Relaxed structures from a DFT study of a Si vacancy near the interface of SiO2 on Si(111)

They can include metastable forms and reference structures, such as a clean host or a free molecule. Learned potentials proposed many of the starting structures, and made any amorphous part.

A periodic cell (H6O85Si181, charge -1, net moment 1 μB), relaxed in HSE06:
272
Lattice="11.5491 0 0 0 13.3358 0 -0.2515 0.7446 30.4363" pbc="T T T"
Si 9.559 3.624 0.558
Si 7.61 0.217 0.655
Si 11.452 0.297 0.689
Si 1.971 3.471 0.745
Si 1.858 10.291 0.736
Si 5.594 10.35 0.671
Si 9.589 10.272 0.656
Si 3.787 0.411 0.789
Si 5.688 3.617 0.839
Si 0.03 6.916 0.755
Si 3.768 6.944 0.767
Si 7.619 6.866 0.86
Si 7.587 9.188 1.337
Si 7.659 2.477 1.406
Si 11.475 2.519 1.445
Si 1.858 12.537 1.445
Si 1.902 5.734 1.5
Si 9.612 5.811 1.491
Si 3.757 9.168 1.536
Si 11.491 9.158 1.495
Si 5.675 12.534 1.506
Si 9.549 12.487 1.464
Si 5.67 5.829 1.612
Si 3.83 2.519 1.763
Si 7.623 9.183 3.742
Si 7.66 2.491 3.796
Si 11.485 2.511 3.822
Si 9.594 5.818 3.848
Si 11.481 9.167 3.843
Si 1.858 12.518 3.818
Si 9.558 12.501 3.824
Si 1.883 5.792 3.862
Si 5.699 5.838 3.938
Si 3.786 9.171 3.879
Si 5.699 12.515 3.86
Si 3.803 2.507 4.052
Si 9.568 1.387 4.618
Si 7.654 4.712 4.624
Si 1.853 8.038 4.613
Si 5.729 8.081 4.641
Si 9.538 8.065 4.59
Si 3.771 11.403 4.642
Si 7.631 11.385 4.602
Si 11.484 11.397 4.616
Si 1.835 1.382 4.669
Si 5.755 1.385 4.68
Si 3.788 4.737 4.744
Si 11.498 4.711 4.657
Si 1.848 1.382 7.024
Si 5.744 1.385 7.024
Si 9.57 1.392 6.982
Si -0.051 4.72 7.004
Si 7.658 4.724 6.986
Si 1.859 8.054 6.963
Si 5.739 8.077 6.996
Si 9.552 8.07 6.962
Si 3.785 11.402 7
Si 7.645 11.389 6.966
Si 11.485 11.402 6.976
Si 3.797 4.734 7.069
Si 11.477 6.955 7.75
Si 3.794 0.287 7.796
Si 7.659 0.266 7.782
Si 11.472 0.274 7.807
Si 1.863 3.608 7.803
Si 5.74 3.613 7.793
Si 9.572 3.611 7.781
Si 7.652 6.948 7.792
Si 3.794 6.977 7.759
Si 1.851 10.276 7.753
Si 5.721 10.297 7.779
Si 9.565 10.29 7.775
Si 7.653 0.275 10.133
Si 1.873 3.618 10.147
Si 5.751 3.617 10.141
Si 9.58 3.616 10.134
Si -0.065 6.956 10.104
Si 3.8 6.974 10.092
Si 1.849 10.273 10.105
Si 5.73 10.298 10.135
Si 9.573 10.306 10.145
Si -0.075 0.282 10.167
Si 3.797 0.291 10.162
Si 7.664 6.95 10.161
Si -0.056 2.513 10.937
Si 3.812 2.533 10.925
Si 7.673 2.487 10.927
Si 9.597 5.829 10.947
Si 1.875 5.862 10.861
Si 5.702 5.85 10.886
Si -0.071 9.163 10.927
Si 3.786 9.189 10.875
Si 7.658 9.188 10.929
Si 1.858 12.487 10.896
Si 5.73 12.512 10.941
Si 9.547 12.521 10.988
Si 5.71 5.849 13.228
Si 1.899 5.868 13.199
Si 3.786 9.193 13.214
Si 1.857 12.48 13.246
Si -0.018 2.528 13.29
Si 7.702 2.516 13.279
Si 3.832 2.576 13.277
Si 9.625 5.808 13.314
Si -0.082 9.154 13.294
Si 7.669 9.195 13.289
Si 5.735 12.526 13.305
Si 9.53 12.56 13.37
Si 1.92 1.387 13.945
Si 5.713 8.082 13.946
Si 5.748 1.44 14.037
Si 7.632 4.749 13.974
Si 1.885 8.071 14.03
Si -0.103 11.389 14.036
Si 3.795 11.394 14.02
Si 0.061 4.735 14.118
Si 3.779 4.807 14.121
Si 9.546 8.016 14.115
Si 9.633 1.465 14.201
Si 7.621 11.393 14.188
Si 1.929 1.189 16.229
Si 7.618 4.516 16.257
Si 5.739 8.059 16.262
Si 5.726 1.47 16.377
Si 0.754 4.785 16.403
Si 1.901 8.115 16.388
Si 11.352 11.258 16.372
Si 3.767 11.366 16.362
Si 3.407 4.831 16.502
Si 9.483 7.84 16.488
Si 9.778 1.519 16.611
Si 7.589 11.402 16.603
Si 5.568 3.725 17.073
Si 7.436 6.673 17.074
Si 1.787 10.319 17.064
Si 0.055 13.442 17.114
Si 3.879 13.575 17.076
Si 7.687 0.434 17.193
Si 0.039 6.93 17.174
Si 3.847 7.104 17.252
Si 9.467 10.07 17.255
Si 5.593 10.183 17.261
Si 10.995 3.325 17.749
H 3.884 13.534 18.556
O 0.67 2.688 18.673
O 5.914 3.958 18.685
O 6.903 6.483 18.659
O 1.63 10.365 18.695
O 7.424 0.523 18.819
O 10.052 4.091 18.843
O 0.423 13.438 18.757
O 4.092 7.485 18.879
O 5.259 9.87 18.875
O 9.511 9.852 18.905
Si 0.167 6.893 19.529
Si 0.947 1.392 19.583
Si 6.549 5.17 19.557
Si 4.507 8.761 19.82
H 1.2 5.913 19.939
O 2.482 1.251 20.086
O 10.262 6.363 20.135
O 0.6 8.362 20.131
Si 1.597 9.648 20.125
O 8.046 11.635 20.057
Si 9.586 4.872 20.179
Si 7.979 13.233 20.176
O 7.97 4.811 20.263
Si 8.881 10.281 20.32
O 9.43 0.505 20.481
O 3.126 9.281 20.492
O 5.372 5.404 20.667
O 0.152 1.58 20.968
O 7.9 9.194 20.99
O 5.456 8.501 21.137
O 1.077 10.761 21.182
O 10.038 10.485 21.405
O 7.053 13.628 21.4
O 4.677 1.338 21.482
O 10.101 4.137 21.516
Si 10.491 0.788 21.65
Si 3.08 1.497 21.565
Si 6.659 9.15 22.02
O 2.702 2.992 22.062
Si 11.334 11.154 22.052
O 11.042 12.729 22.216
Si 5.218 5.505 22.263
Si 5.913 0.815 22.363
O 1.428 6.853 22.618
O 6.304 10.629 22.585
O 6.667 6.066 22.693
O 2.514 13.786 22.689
O 9.93 1.807 22.782
O 3.969 6.422 22.781
Si 10.413 3.367 22.882
O 5.129 4.091 23.043
H 0.651 7.269 22.989
O 0.417 3.409 23.211
O 6.525 1.951 23.32
O 5.456 12.948 23.315
O 7.062 8.404 23.427
Si 1.983 3.373 23.465
O 0 10.578 23.53
Si 2.577 6.322 23.625
Si 5.998 11.547 23.87
O 2.443 4.779 24.047
Si 7.008 6.901 24.013
Si 5.992 3.242 24.103
O 9.748 4.113 24.136
Si 2.23 0.664 24.28
O 2.358 2.245 24.563
O 0.725 13.568 24.622
O 7.257 3.997 24.74
O 8.386 6.338 24.672
O 4.801 10.972 24.786
O 7.287 11.768 24.846
O 2.276 10.784 24.943
H 9.833 13.095 24.916
Si 0.699 10.475 24.962
Si 8.632 4.768 25.063
O 5.783 6.637 25.063
O 2.384 7.082 25.058
O 3.269 13.174 25.2
O 5.034 2.848 25.344
O 0.565 8.935 25.368
Si 3.517 11.611 25.529
Si 11.114 13.032 25.613
O -0.012 11.502 25.985
Si 1.471 7.856 26.142
Si 7.517 11.968 26.439
O 9.054 4.632 26.62
Si 5.737 6.269 26.642
O 7.526 13.528 26.848
Si 5.101 3.251 26.904
O 8.911 11.266 26.88
O 5.818 4.701 27
O 0.341 7.064 27.016
O 11.029 13.918 26.951
O 3.741 11.466 27.132
O 7.039 7.025 27.175
O 2.457 8.535 27.231
O 4.38 6.784 27.311
O 6.34 11.262 27.257
O 3.654 3.331 27.592
O 5.925 2.123 27.7
O 8.492 2.391 27.822
O 10.931 3.127 27.752
O 10.613 9.347 27.785
O 1.588 1.799 27.924
Si 9.424 3.691 27.885
Si 7.302 1.341 27.96
Si -0.007 1.651 28.028
Si 3.769 8.07 28.048
O 4.865 9.244 28.006
Si 4.982 10.849 27.981
O 9.461 7.036 28.126
Si 10.9 7.767 28.098
Si 9.3 10.257 28.081
Si 7.966 7.618 28.316
O 8.062 9.227 28.266
Si 2.708 2.658 28.702
O 9.256 4.408 29.332
O 9.478 11.098 29.444
O 7.295 0.739 29.454
O 11.112 1.098 29.481
O 5.029 11.361 29.503
O 3.524 1.6 29.628
O 2.008 3.838 29.585
O 0.002 7.633 29.559
O 3.419 7.691 29.562
O 7.27 7.219 29.698
H 1.627 10.994 29.681
H 5.277 4.388 29.795

A periodic cell (H12O170Si363), relaxed in HSE06:
545
Lattice="11.5491 13.3358 0 -11.5491 13.3358 0 -0.2515 0.7446 30.4363" pbc="T T T"
Si -1.995 16.952 0.506
Si -2.005 3.616 0.563
Si -3.925 13.55 0.647
Si -0.105 0.28 0.699
Si 1.96 3.453 0.738
Si 0.029 6.897 0.722
Si 3.755 6.931 0.737
Si -1.965 10.246 0.68
Si -5.95 10.328 0.694
Si 5.603 10.322 0.718
Si 7.603 13.537 0.66
Si -0.104 13.606 0.721
Si 1.962 16.777 0.741
Si 0.029 20.231 0.735
Si 3.754 20.27 0.737
Si -1.964 23.587 0.694
Si 1.847 23.608 0.743
Si 1.851 10.275 0.75
Si -7.771 13.727 0.782
Si 3.786 13.723 0.805
Si -5.874 16.933 0.83
Si 5.673 16.93 0.836
Si -3.921 6.848 0.852
Si -3.93 20.185 0.856
Si -0.085 2.505 1.442
Si -3.964 9.16 1.359
Si 7.591 9.161 1.374
Si -9.698 12.519 1.446
Si -3.889 15.809 1.386
Si -0.09 15.841 1.432
Si 7.648 15.796 1.406
Si 1.895 5.719 1.48
Si -1.932 5.798 1.49
Si -0.058 9.131 1.502
Si 3.749 9.145 1.544
Si -7.8 9.15 1.535
Si -5.869 12.526 1.488
Si -2.008 12.462 1.482
Si 1.856 12.519 1.464
Si 5.675 12.515 1.524
Si 9.541 12.472 1.476
Si 1.9 19.048 1.482
Si -1.935 19.126 1.47
Si -0.058 22.465 1.507
Si -5.887 19.152 1.586
Si 5.664 19.153 1.577
Si -7.729 15.835 1.755
Si 3.821 15.834 1.77
Si -0.085 2.493 3.82
Si -1.971 5.797 3.845
Si 1.86 5.776 3.846
Si -3.949 9.147 3.762
Si 7.611 9.152 3.773
Si -9.711 12.496 3.818
Si -5.865 12.495 3.845
Si -2.011 12.473 3.836
Si 1.842 12.498 3.834
Si 9.539 12.478 3.833
Si -3.904 15.81 3.78
Si -0.086 15.829 3.815
Si 7.637 15.804 3.795
Si -1.969 19.128 3.832
Si 1.865 19.105 3.848
Si -7.786 9.145 3.878
Si -0.083 9.139 3.853
Si 3.766 9.146 3.887
Si 5.683 12.493 3.876
Si -5.873 19.156 3.917
Si 5.673 19.153 3.912
Si -0.08 22.469 3.856
Si -7.769 15.822 4.043
Si 3.781 15.821 4.058
Si -3.919 4.695 4.603
Si -5.853 8.048 4.649
Si -2.025 8.036 4.6
Si 1.84 8.012 4.625
Si -7.794 11.382 4.63
Si -3.94 11.355 4.597
Si -0.08 11.374 4.622
Si 7.616 11.36 4.614
Si -1.999 14.702 4.609
Si 9.549 14.703 4.614
Si -3.914 18.032 4.6
Si -0.065 18.028 4.649
Si 1.842 21.341 4.626
Si -2.02 21.365 4.606
Si -0.081 24.706 4.612
Si -0.067 4.693 4.652
Si 3.765 4.721 4.721
Si 5.708 8.053 4.651
Si 3.755 11.38 4.651
Si -9.733 14.698 4.661
Si -5.812 14.701 4.658
Si 1.814 14.702 4.673
Si 5.735 14.7 4.685
Si 3.769 18.055 4.737
Si -3.929 4.704 6.964
Si -0.082 4.703 7
Si 3.756 4.716 7.044
Si -5.869 8.037 7.01
Si -2.024 8.035 6.971
Si 1.837 8.028 6.98
Si 5.704 8.047 7.009
Si -3.939 11.35 6.956
Si -7.796 11.374 6.99
Si -0.092 11.38 6.984
Si 3.756 11.378 7.01
Si 7.618 11.36 6.976
Si -9.735 14.695 7.016
Si -5.839 14.694 7.001
Si -2.01 14.703 6.972
Si 1.815 14.701 7.032
Si 5.712 14.697 7.028
Si 9.537 14.704 6.976
Si -3.923 18.04 6.962
Si -0.078 18.035 6.999
Si -2.016 21.365 6.982
Si 1.835 21.352 6.982
Si -0.092 24.705 6.971
Si 3.759 18.045 7.066
Si -3.924 13.565 7.747
Si -5.848 16.931 7.742
Si 1.823 23.58 7.75
Si -0.108 0.244 7.789
Si -2.015 3.593 7.756
Si 1.83 3.588 7.791
Si -3.943 6.923 7.779
Si -0.09 6.932 7.766
Si 3.768 6.942 7.786
Si -5.865 10.263 7.768
Si -2.011 10.257 7.762
Si 1.823 10.253 7.764
Si 5.691 10.271 7.784
Si -7.787 13.597 7.777
Si -0.109 13.594 7.812
Si 3.763 13.603 7.8
Si 7.629 13.575 7.78
Si -2.009 16.927 7.755
Si 1.829 16.928 7.815
Si 5.708 16.93 7.777
Si -3.93 20.253 7.797
Si -0.087 20.257 7.784
Si 3.747 20.262 7.823
Si -2.008 23.59 7.772
Si -2.023 3.601 10.105
Si 1.822 3.595 10.135
Si -3.952 6.928 10.145
Si -0.084 6.938 10.126
Si 3.766 6.93 10.132
Si -5.87 10.257 10.122
Si -2.013 10.263 10.126
Si 1.813 10.252 10.119
Si 5.69 10.27 10.14
Si -7.799 13.597 10.142
Si -3.945 13.56 10.088
Si 7.613 13.578 10.13
Si 11.428 13.581 10.145
Si -5.856 16.93 10.079
Si -2.02 16.933 10.103
Si 5.706 16.932 10.121
Si -2.011 23.596 10.139
Si 1.809 23.572 10.103
Si -0.12 13.607 10.177
Si 3.757 13.608 10.167
Si 1.818 16.934 10.167
Si 3.721 20.24 10.184
Si -3.93 20.252 10.17
Si -0.085 20.252 10.15
Si -3.944 15.786 10.818
Si -0.116 2.483 10.889
Si -2.007 5.828 10.892
Si 1.842 5.819 10.917
Si -3.936 9.162 10.912
Si 3.751 9.158 10.884
Si -9.735 12.454 10.879
Si -5.868 12.475 10.91
Si -2.047 12.476 10.943
Si 1.816 12.473 10.901
Si 5.688 12.488 10.943
Si -7.778 15.847 10.878
Si -0.119 15.849 10.948
Si 7.624 15.802 10.897
Si 3.775 15.858 10.912
Si -5.871 19.129 10.916
Si -1.992 19.138 10.94
Si 5.665 19.14 10.93
Si -3.931 22.493 10.926
Si 3.743 22.481 10.879
Si -0.105 9.148 10.951
Si 9.509 12.475 10.967
Si 1.795 19.124 11.032
Si -0.104 22.47 10.95
Si -3.948 15.777 13.14
Si -0.118 2.489 13.232
Si -1.997 5.834 13.238
Si 3.742 9.159 13.221
Si -9.753 12.438 13.223
Si 1.798 12.472 13.247
Si 7.631 15.8 13.246
Si -7.772 15.873 13.223
Si 3.731 22.475 13.213
Si 1.846 5.823 13.277
Si -0.121 9.147 13.33
Si -3.938 9.165 13.271
Si -5.879 12.475 13.269
Si -2.087 12.476 13.307
Si 5.681 12.493 13.307
Si 9.477 12.488 13.34
Si -0.143 15.882 13.309
Si 3.781 15.891 13.26
Si -5.893 19.112 13.275
Si -1.984 19.115 13.303
Si 5.645 19.131 13.288
Si -3.931 22.493 13.285
Si -0.124 22.463 13.325
Si 1.737 19.095 13.444
Si -9.701 14.703 13.829
Si -5.879 8.046 13.948
Si 5.672 8.028 13.942
Si 1.835 14.744 13.858
Si -3.926 17.974 13.922
Si 7.631 18.036 13.942
Si -0.08 4.707 14.029
Si -7.812 11.349 14
Si 3.738 11.368 14.02
Si -5.873 14.724 13.985
Si -2.054 14.72 14.043
Si 5.685 14.746 14.038
Si -2.057 8.021 14.125
Si 1.848 8.047 14.055
Si -0.155 11.396 14.065
Si 9.542 14.725 14.128
Si -2.052 21.327 14.117
Si 1.837 21.362 14.062
Si -0.149 24.703 14.074
Si -3.992 11.356 14.161
Si 7.566 11.352 14.185
Si -7.813 18.059 14.176
Si 3.724 18.075 14.223
Si -0.206 17.996 14.427
Si -9.681 14.683 16.11
Si 1.872 14.766 16.138
Si 5.767 7.922 16.248
Si -3.669 17.603 16.19
Si -5.85 8.078 16.263
Si -7.825 11.35 16.338
Si -5.927 14.714 16.326
Si 7.675 18.016 16.253
Si -0.018 4.734 16.376
Si 1.879 8.098 16.407
Si 3.736 11.338 16.361
Si -0.25 11.506 16.416
Si 5.668 14.77 16.384
Si -2.2 15.072 16.371
Si 1.909 21.418 16.403
Si -0.209 24.695 16.434
Si -2.07 7.98 16.516
Si 9.563 14.759 16.525
Si -2.068 21.268 16.497
Si 7.526 11.341 16.6
Si -4.005 11.384 16.571
Si -7.761 18.072 16.613
Si 3.748 18.12 16.662
Si -7.824 13.573 17.007
Si 3.744 13.596 17.023
Si -0.086 13.858 17.024
Si 1.821 3.451 17.148
Si 1.716 10.369 17.081
Si -11.527 13.629 17.075
Si -3.993 13.712 17.128
Si -5.721 16.918 17.1
Si -0.165 18.108 17.096
Si -3.96 19.889 17.054
Si 1.763 23.651 17.089
Si -1.94 3.705 17.244
Si -4.096 6.82 17.152
Si -0.031 6.962 17.159
Si 5.58 10.095 17.237
Si 7.563 13.655 17.186
Si 5.779 17.004 17.177
Si 3.87 7.059 17.31
Si -5.981 10.204 17.255
Si -2.073 10.211 17.286
Si 1.818 16.818 17.307
Si -0.011 20.433 17.256
Si 3.864 20.443 17.33
Si -2.102 23.481 17.3
H -7.852 13.605 18.486
H 3.699 13.618 18.502
O -1.125 17.753 18.471
O -11.024 13.808 18.647
O 0.454 13.882 18.591
O -4.566 19.694 18.593
O 1.533 2.995 18.724
O -4.641 6.497 18.7
O 1.612 10.378 18.712
O -5.385 17.116 18.709
O 1.702 23.746 18.72
O -4.126 13.876 18.761
O 7.388 13.857 18.814
O 6.147 17.24 18.776
O -1.82 3.957 18.878
O 4.159 7.436 18.918
O 5.264 9.834 18.853
O -6.253 9.903 18.873
O -2.015 9.972 18.928
O 1.763 16.244 18.864
O 4.118 20.869 18.928
O -2.039 23.225 18.939
Si 0.166 6.884 19.49
Si -10.349 14.974 19.548
Si -4.801 18.383 19.54
Si 1.235 14.896 19.585
Si 0.24 20.425 19.567
Si 6.568 18.545 19.652
Si 4.546 8.742 19.839
H 1.204 5.903 19.879
Si -6.975 8.81 19.856
Si -1.694 18.277 19.946
H 1.303 19.432 19.863
O -1.298 6.336 20.02
O 0.602 8.347 20.1
Si 1.611 9.627 20.131
O -3.57 11.688 20.069
O 8.068 11.693 20.075
Si -3.524 13.295 20.123
O -3.3 18.059 20.062
O -1.201 19.829 20.109
Si -2.018 4.883 20.205
Si 8.033 13.294 20.166
O 0.663 21.846 20.247
Si 1.698 23.096 20.185
O -2.011 13.804 20.309
O 2.491 14.202 20.328
O -9.002 14.432 20.259
Si -2.641 10.401 20.355
O 9.509 13.901 20.351
Si -2.607 23.709 20.371
O -3.61 4.958 20.465
O 3.143 9.242 20.47
O 3.217 22.695 20.541
O 0.145 1.924 20.732
O 0.161 15.206 20.736
O -5.955 18.63 20.658
O 5.317 18.751 20.67
O -5.988 8.525 21.126
O 5.536 8.533 21.127
O -3.539 9.26 21.053
O -3.548 22.624 21.104
O 1.126 10.72 21.21
O 1.222 24.231 21.219
O -1.136 17.517 21.253
O -1.48 10.737 21.401
O 7.185 13.721 21.434
O -4.353 13.806 21.374
Si -0.945 14.257 21.426
O -1.396 24.027 21.366
O -1.379 4.24 21.522
Si 10.612 14.301 21.452
O 4.748 14.629 21.537
O -6.772 14.731 21.557
Si 3.153 14.668 21.721
Si -8.369 14.801 21.691
Si -0.124 11.32 22.022
O -0.231 12.932 22.007
Si -0.092 24.691 22.019
O -0.256 26.292 22.007
Si -4.81 9.178 22.05
Si 6.701 9.198 22.062
O 2.698 16.178 22.11
O -8.811 16.301 22.117
Si -6.206 18.815 22.247
Si 5.185 18.873 22.278
Si -5.499 14.213 22.39
Si 6.025 14.19 22.406
O 1.539 6.853 22.528
O -1.601 15.241 22.54
O -5.214 10.64 22.61
O 6.285 10.659 22.619
O 1.364 20.137 22.591
O -4.92 6.115 22.69
O 4.067 6.401 22.693
O 10.018 15.212 22.655
Si -1.071 16.783 22.688
O -4.784 19.425 22.691
O -8.905 13.784 22.839
O 3.932 19.798 22.755
Si -1.086 3.429 22.872
H 0.765 7.275 22.901
O 2.669 13.684 22.915
H 0.607 20.586 22.967
O -6.318 17.425 23.055
O 5.11 17.461 23.058
O 0.458 3.502 23.242
O 0.421 16.735 23.24
O -5.952 12.982 23.298
O 6.6 15.377 23.316
O -4.429 8.419 23.448
O 5.598 13.011 23.392
O -4.893 15.316 23.385
Si 2.024 3.41 23.505
O 0.023 10.821 23.536
Si 1.989 16.674 23.487
O -4.49 21.769 23.465
O 0.039 24.165 23.527
Si 2.677 6.345 23.563
Si 2.539 19.654 23.594
O -1.869 17.585 23.831
Si -5.493 11.572 23.892
Si 6.041 11.572 23.926
O 2.539 4.818 24.034
Si -4.529 6.913 24.022
O 2.466 18.103 23.995
Si -4.503 20.258 24.033
O -1.82 4.095 24.128
Si -5.471 16.597 24.148
Si 5.996 16.624 24.114
Si -9.269 14.055 24.402
Si 2.276 14.015 24.457
O -9.188 15.646 24.639
O 2.348 15.611 24.65
O -3.14 6.35 24.655
O -10.783 13.613 24.686
O 0.757 13.582 24.721
O -3.116 19.732 24.694
O -6.718 11.057 24.8
O 4.823 11.051 24.839
O -4.234 17.377 24.804
O 7.235 17.401 24.767
Si 0.732 10.56 24.95
O -4.206 11.749 24.87
O 7.345 11.719 24.887
H -1.687 13.089 24.903
H 9.871 13.107 24.881
Si 0.734 23.912 24.95
O 2.311 24.22 24.949
O 2.448 7.147 24.971
O 2.305 10.889 24.96
Si -2.83 18.144 24.981
O 2.349 20.428 25.013
Si -2.908 4.783 25.068
O -5.742 19.945 25.053
O 5.793 19.989 25.067
O 0.628 8.99 25.257
O -8.23 13.256 25.343
O 5.04 16.175 25.336
O 0.601 22.349 25.28
O 3.307 13.245 25.432
O -6.464 16.191 25.355
Si -7.993 11.672 25.578
Si 3.547 11.656 25.623
Si -0.426 26.399 25.633
Si -0.438 13.027 25.658
O -0.002 11.502 26.036
O 0.012 24.878 26.024
Si 1.524 7.914 26.059
Si 1.467 21.252 26.086
Si -4.001 11.976 26.463
Si 7.546 11.97 26.476
O -2.284 17.948 26.496
O -2.479 4.635 26.619
Si -5.801 19.591 26.639
Si 5.73 19.599 26.643
O -4.013 13.542 26.843
O 7.528 13.538 26.849
O 0.39 7.127 26.943
O -2.602 11.296 26.914
O 8.949 11.302 26.927
Si -6.437 16.58 26.923
Si 5.085 16.57 26.903
O -0.577 13.902 26.995
O 10.975 13.955 26.959
O -5.725 18.031 27.031
O 5.778 18.03 27.003
O 0.336 20.464 26.959
O -4.501 6.986 27.184
O 2.511 8.573 27.162
O 3.76 11.413 27.21
O -7.778 11.459 27.17
O -4.502 20.356 27.17
O 2.473 21.905 27.173
O 4.382 6.776 27.289
O -5.177 11.263 27.277
O 6.368 11.266 27.295
O 4.369 20.124 27.297
O -7.898 16.646 27.583
O 3.632 16.617 27.58
O -5.628 15.45 27.73
O 5.92 15.456 27.703
O -3.072 15.789 27.719
O -0.621 3.146 27.797
O -0.9 9.362 27.775
O 8.484 15.739 27.833
O -0.582 16.433 27.804
Si -2.076 17.038 27.828
O -0.914 22.703 27.8
Si -2.133 3.703 27.898
Si -4.221 14.704 27.943
O -9.978 15.126 27.919
Si -0.024 1.661 28.045
Si -0.611 7.777 28.05
Si 3.783 8.07 28.024
O -6.662 9.229 28
O 4.92 9.207 28.03
Si -6.531 10.834 27.998
Si 5.027 10.814 28.026
Si 7.3 14.681 27.966
O 1.588 15.057 27.958
Si 3.761 21.418 28.021
O -2.048 7.037 28.053
Si -2.224 10.252 28.085
Si -0.009 14.944 28.07
O -2.078 20.381 28.098
Si -0.641 21.118 28.079
Si -2.231 23.601 28.106
O -3.46 9.212 28.223
Si -3.545 7.603 28.288
Si -3.573 20.96 28.302
O -3.473 22.568 28.253
Si 2.707 15.944 28.708
Si -8.849 15.977 28.693
O -2.321 4.427 29.339
O -2.295 17.754 29.276
O -4.168 14.115 29.442
O -0.443 1.086 29.494
O 0.011 7.611 29.525
O 3.385 7.696 29.531
O -2.069 11.059 29.472
O -6.488 11.328 29.524
O 5.071 11.318 29.548
O 7.291 14.07 29.458
O -0.45 14.387 29.516
O 0.011 20.948 29.539
O 3.381 21.048 29.533
O -2.07 24.414 29.486
O 2.005 3.822 29.58
O -8.041 14.914 29.622
O 3.539 14.906 29.643
O 2.007 17.129 29.587
O -4.211 7.214 29.688
H 1.619 10.983 29.695
O -4.263 20.562 29.688
H 1.608 24.307 29.688
H -6.292 17.701 29.787
H 5.258 17.682 29.792
